Relaxed structures: Sr3Al2Sn4

Films of Sr3Al2Sn4 with (010) faces were cut to different thicknesses. Each has the bulk's composition, and bare surfaces. Indices refer to the conventional cell of the ordered crystal (C2/m). The in-plane lattice was held at the bulk's, and all atoms relaxed.

The (010) surface of Sr3Al2Sn4 (C2/m), 4.5 Å film, relaxed in r2SCAN (VASP):
18
Lattice="9.5162 -0.0909 0 -4.3499 12.4763 0 0 0 15.2634" pbc="T T F"
Sr 5.793 2.19 6.003
Sr -0.627 10.196 6.003
Al 2.389 2.542 6.309
Al 2.778 9.843 6.309
Sn -0.393 3.169 6.361
Sn 5.559 9.216 6.361
Sn 3.658 4.993 6.726
Sn 1.508 7.393 6.726
Sr -2.175 6.238 7.214
Sr 0 0 8.05
Sn 3.683 1.155 8.538
Sn 1.483 11.231 8.538
Sn 7.734 2.978 8.903
Sn -2.568 9.407 8.903
Al 4.953 3.605 8.954
Al 0.214 8.781 8.954
Sr 1.548 3.957 9.261
Sr 3.618 8.428 9.261

The (010) surface of Sr3Al2Sn4 (C2/m), 4.5 Å film, relaxed in PBEsol (VASP):
18
Lattice="9.3862 0.0204 0 -4.1484 12.0775 0 0 0 15.2634" pbc="T T F"
Sr 5.871 1.885 6.135
Sr -0.634 10.213 6.135
Al 2.489 2.511 6.355
Sn -0.279 3.133 6.358
Sn 5.517 8.965 6.358
Al 2.748 9.587 6.355
Sn 3.792 5.002 6.676
Sn 1.446 7.096 6.676
Sr -2.074 6.039 7.11
Sr 0 0 8.153
Sn 3.52 1.057 8.587
Sn 1.718 11.041 8.587
Sn 7.591 2.926 8.906
Al 4.823 3.548 8.909
Al 0.415 8.55 8.909
Sn -2.353 9.172 8.906
Sr 1.441 4.175 9.129
Sr 3.797 7.923 9.129

The (010) surface of Sr3Al2Sn4 (C2/m), 6.8 Å film, relaxed in r2SCAN (VASP):
27
Lattice="9.5162 -0.0909 0 -4.3499 12.4763 0 0 0 17.5268" pbc="T T F"
Sr -2.175 6.238 5.974
Sn 3.346 4.842 6.191
Sn 1.82 7.543 6.191
Sn -0.869 3.119 6.385
Sn 6.035 9.266 6.385
Sr 5.462 2.132 6.533
Sr -0.296 10.253 6.533
Al 1.651 2.823 7.266
Al 3.515 9.563 7.266
Sr 0 0 8.763
Sn 3.22 0.947 8.763
Al 3.681 3.808 8.763
Sn 7.13 3.928 8.763
Sr 0.583 5.547 8.763
Sr 4.584 6.838 8.763
Sn -1.964 8.457 8.763
Al 1.485 8.578 8.763
Sn 1.946 11.438 8.763
Al 1.651 2.823 10.261
Al 3.515 9.563 10.261
Sr 5.462 2.132 10.994
Sr -0.296 10.253 10.994
Sn -0.869 3.119 11.142
Sn 6.035 9.266 11.142
Sn 3.346 4.842 11.336
Sn 1.82 7.543 11.336
Sr -2.175 6.238 11.553

The (010) surface of Sr3Al2Sn4 (C2/m), 6.8 Å film, relaxed in PBEsol (VASP):
27
Lattice="9.3862 0.0204 0 -4.1484 12.0775 0 0 0 17.5268" pbc="T T F"
Sn 3.559 4.783 6.204
Sr -2.074 6.039 6.158
Sn 1.679 7.315 6.204
Sn -0.633 2.958 6.343
Sn 5.871 9.14 6.343
Sr 5.653 1.925 6.499
Sr -0.415 10.173 6.499
Al 1.967 2.634 6.986
Al 3.271 9.464 6.986
Sr 0 0 8.763
Sn 3.289 0.925 8.763
Al 4.069 3.694 8.763
Sn 7.187 3.72 8.763
Sr 0.81 5.17 8.763
Sr 4.428 6.928 8.763
Sn -1.95 8.378 8.763
Al 1.169 8.403 8.763
Sn 1.949 11.172 8.763
Al 1.967 2.634 10.541
Al 3.271 9.464 10.541
Sr 5.653 1.925 11.028
Sr -0.415 10.173 11.028
Sn -0.633 2.958 11.184
Sn 5.871 9.14 11.184
Sn 3.559 4.783 11.322
Sn 1.679 7.315 11.322
Sr -2.074 6.039 11.369

The (010) surface of Sr3Al2Sn4 (C2/m), 9.1 Å film, relaxed in r2SCAN (VASP):
36
Lattice="9.5162 -0.0909 0 -4.3499 12.4763 0 0 0 19.7902" pbc="T T F"
Sn -0.615 3.029 6.226
Sn 5.781 9.356 6.226
Sr -2.175 6.238 6.411
Sr 5.961 1.697 6.55
Sn 3.71 5.028 6.463
Sn 1.456 7.357 6.463
Sr -0.795 10.688 6.55
Al 2.034 2.939 6.663
Al 3.133 9.447 6.663
Sr 0 0 8.311
Sn 3.243 1.287 8.481
Sn 1.923 11.099 8.481
Sn 7.615 3.666 8.8
Al 4.703 3.767 8.849
Al 0.464 8.618 8.849
Sn -2.449 8.719 8.8
Sr 1.154 4.958 9.039
Sr 4.012 7.427 9.039
Sr 6.187 1.189 10.751
Sr -1.02 11.196 10.751
Al 2.639 2.38 10.941
Al 2.528 10.005 10.941
Sn -0.274 2.481 10.99
Sn 5.44 9.905 10.99
Sn 4.098 4.86 11.309
Sn 1.068 7.525 11.309
Sr -2.175 6.238 11.479
Al 5.308 3.208 13.127
Al -0.141 9.177 13.127
Sr 1.38 4.45 13.24
Sr 3.786 7.935 13.24
Sn 3.631 1.119 13.327
Sn 1.535 11.267 13.327
Sr 0 0 13.379
Sn 7.956 3.118 13.565
Sn -2.789 9.267 13.565

The (010) surface of Sr3Al2Sn4 (C2/m), 9.1 Å film, relaxed in PBEsol (VASP):
36
Lattice="9.3862 0.0204 0 -4.1484 12.0775 0 0 0 19.7902" pbc="T T F"
Sn -0.514 2.895 6.224
Sn 5.752 9.203 6.224
Sn 3.776 4.972 6.403
Sr -2.074 6.039 6.399
Sn 1.462 7.126 6.403
Sr 5.917 1.679 6.515
Sr -0.679 10.419 6.515
Al 2.159 2.803 6.589
Al 3.079 9.295 6.589
Sr 0 0 8.396
Sn 3.255 1.227 8.544
Sn 1.983 10.871 8.544
Sn 7.56 3.605 8.767
Al 4.68 3.718 8.805
Al 0.558 8.38 8.805
Sn -2.322 8.493 8.767
Sr 1.228 4.762 8.976
Sr 4.01 7.336 8.976
Sr 6.084 1.297 10.814
Sr -0.846 10.801 10.814
Al 2.632 2.341 10.985
Sn -0.248 2.454 11.023
Sn 5.486 9.644 11.023
Al 2.606 9.757 10.985
Sn 4.057 4.832 11.246
Sn 1.181 7.266 11.246
Sr -2.074 6.039 11.394
Al 5.153 3.256 13.201
Al 0.085 8.842 13.201
Sr 1.395 4.38 13.275
Sr 3.842 7.718 13.275
Sr 0 0 13.391
Sn 3.536 1.088 13.387
Sn 1.702 11.01 13.387
Sn 7.826 3.164 13.566
Sn -2.588 8.934 13.566
